Relaxed surfaces of Pd7Se4 (P21212)

Miller indices refer to the conventional cell with roughly a = 7.0 Å, b = 10.4 Å, c = 5.3 Å. A slab's termination, or an adsorbate's site, needn't be the most stable one. Unless it was free, the lattice is the bulk crystal's, which may come from another functional.

A (001) slab with H added as an adsorbate (1 H, 28 Pd and 16 Se atoms), relaxed in RPBE with the first 25 atoms held:
45
Lattice="7.1709 0 0 0 10.5166 0 0 0 25.0506" pbc="T T F"
Se 3.585 0 5.985
Se 1.607 4.15 6.716
Se 5.564 6.367 6.716
Se 0 0 6.994
Pd 2.027 1.758 7.017
Pd 5.144 8.758 7.017
Pd 6.327 4.081 7.716
Pd 3.585 5.258 7.707
Pd 0.844 6.435 7.716
Pd 4.921 0.953 7.827
Pd 2.25 9.564 7.827
Pd 1.52 4.191 9.338
Pd 5.651 6.325 9.338
Pd 0 0 9.519
Se 6.001 2.379 9.527
Se 1.17 8.137 9.527
Pd 2.662 1.284 9.634
Pd 4.508 9.232 9.634
Se 3.585 5.258 10.379
Se 0 5.258 11.112
Pd 0.677 2.347 11.292
Pd 4.263 2.911 11.259
Pd 2.908 7.605 11.259
Pd 6.494 8.17 11.292
Se 3.585 0 11.439
Se 7.059 0.045 12.032
Se 2.399 2.921 12.963
Pd 6.248 3.874 12.968
Pd 3.564 5.243 13.014
Pd 0.939 6.622 13.006
Se 4.8 7.52 13.02
Pd 1.915 9.598 13.055
Pd 5.064 0.973 13.273
Pd 2.69 1.234 14.744
Pd 1.341 4.381 14.669
Pd 5.845 6.046 14.736
Pd 4.034 9.157 14.699
Pd 6.976 9.807 14.939
Se 1.55 8.028 14.975
H 1.042 0.628 15.305
Pd 7.157 2.061 15.29
Pd 4.667 3.19 15.41
Se 3.498 5.352 15.56
Se 5.092 0.678 15.911
Se 6.711 4.341 16.35

A (001) slab with H added as an adsorbate (1 H, 28 Pd and 16 Se atoms), relaxed in RPBE with the first 25 atoms held:
45
Lattice="7.1709 0 0 0 10.5166 0 0 0 25.0506" pbc="T T F"
Se 3.585 0 5.985
Se 1.607 4.15 6.716
Se 5.564 6.367 6.716
Se 0 0 6.994
Pd 2.027 1.758 7.017
Pd 5.144 8.758 7.017
Pd 6.327 4.081 7.716
Pd 3.585 5.258 7.707
Pd 0.844 6.435 7.716
Pd 4.921 0.953 7.827
Pd 2.25 9.564 7.827
Pd 1.52 4.191 9.338
Pd 5.651 6.325 9.338
Pd 0 0 9.519
Se 6.001 2.379 9.527
Se 1.17 8.137 9.527
Pd 2.662 1.284 9.634
Pd 4.508 9.232 9.634
Se 3.585 5.258 10.379
Se 0 5.258 11.112
Pd 0.677 2.347 11.292
Pd 4.263 2.911 11.259
Pd 2.908 7.605 11.259
Pd 6.494 8.17 11.292
Se 3.585 0 11.439
Se 7.135 0.026 11.983
Pd 6.262 3.948 12.955
Pd 3.587 5.233 13.048
Pd 0.986 6.573 13.027
Pd 5.157 0.87 13.143
Se 2.417 2.878 13.058
Se 4.766 7.587 13.062
Pd 1.915 9.667 13.134
Pd 0.406 1.54 14.369
Pd 6.66 9.084 14.475
Pd 1.345 4.249 14.784
Pd 5.859 6.182 14.753
Pd 3.196 1.387 14.907
Pd 3.862 9.161 14.877
Se 1.604 7.902 15.014
Pd 5.364 3.109 15.433
Se 3.698 4.98 15.565
Se 5.629 0.595 15.72
H 2.901 10.335 15.666
Se 6.886 4.761 16.489

A (001) slab with H added as an adsorbate (1 H, 28 Pd and 16 Se atoms), relaxed in RPBE with the first 25 atoms held:
45
Lattice="7.1709 0 0 0 10.5166 0 0 0 25.0506" pbc="T T F"
Se 3.585 0 5.985
Se 1.607 4.15 6.716
Se 5.564 6.367 6.716
Se 0 0 6.994
Pd 2.027 1.758 7.017
Pd 5.144 8.758 7.017
Pd 6.327 4.081 7.716
Pd 3.585 5.258 7.707
Pd 0.844 6.435 7.716
Pd 4.921 0.953 7.827
Pd 2.25 9.564 7.827
Pd 1.52 4.191 9.338
Pd 5.651 6.325 9.338
Pd 0 0 9.519
Se 6.001 2.379 9.527
Se 1.17 8.137 9.527
Pd 2.662 1.284 9.634
Pd 4.508 9.232 9.634
Se 3.585 5.258 10.379
Se 0 5.258 11.112
Pd 0.677 2.347 11.292
Pd 4.263 2.911 11.259
Pd 2.908 7.605 11.259
Pd 6.494 8.17 11.292
Se 3.585 0 11.439
Se 7.166 0.011 11.996
Pd 6.255 3.917 12.929
Pd 3.575 5.199 13.026
Pd 1.004 6.579 13.045
Pd 5.179 0.867 13.12
Se 2.328 2.866 13.062
Se 4.789 7.504 13.065
Pd 1.968 9.716 13.169
Pd 0.353 1.485 14.512
Pd 6.74 9.052 14.494
Pd 3.199 1.407 14.825
Pd 1.305 4.203 14.82
Pd 5.858 6.103 14.804
Pd 4.007 9.094 14.797
Se 1.728 7.956 14.995
Pd 5.332 3.103 15.351
Se 3.682 4.906 15.535
Se 5.495 0.526 15.743
Se 0.031 5.208 16.713
H 6.372 3.994 17.095

A (001) slab (28 Pd and 16 Se atoms), relaxed in RPBE with the first 25 atoms held:
44
Lattice="7.1709 0 0 0 10.5166 0 0 0 25.0506" pbc="T T F"
Se 3.585 0 5.985
Se 1.607 4.15 6.716
Se 5.564 6.367 6.716
Se 0 0 6.994
Pd 2.027 1.758 7.017
Pd 5.144 8.758 7.017
Pd 6.327 4.081 7.716
Pd 3.585 5.258 7.707
Pd 0.844 6.435 7.716
Pd 4.921 0.953 7.827
Pd 2.25 9.564 7.827
Pd 1.52 4.191 9.338
Pd 5.651 6.325 9.338
Pd 0 0 9.519
Se 6.001 2.379 9.527
Se 1.17 8.137 9.527
Pd 2.662 1.284 9.634
Pd 4.508 9.232 9.634
Se 3.585 5.258 10.379
Se 0 5.258 11.112
Pd 0.677 2.347 11.292
Pd 4.263 2.911 11.259
Pd 2.908 7.605 11.259
Pd 6.494 8.17 11.292
Se 3.585 0 11.439
Se 7.044 0.048 12.041
Se 2.402 2.907 12.946
Pd 6.258 3.856 12.952
Pd 3.557 5.237 13.018
Pd 0.939 6.641 13.032
Se 4.8 7.497 13.055
Pd 1.897 9.65 13.055
Pd 5.06 0.988 13.249
Pd 1.346 4.338 14.653
Pd 3.967 9.152 14.698
Pd 6.789 9.671 14.691
Pd 2.706 1.309 14.752
Pd 5.853 5.96 14.75
Se 1.528 8.11 14.994
Pd 7.168 1.952 15.173
Pd 4.691 3.152 15.422
Se 3.5 5.297 15.566
Se 5.098 0.633 15.903
Se 6.755 4.211 16.339
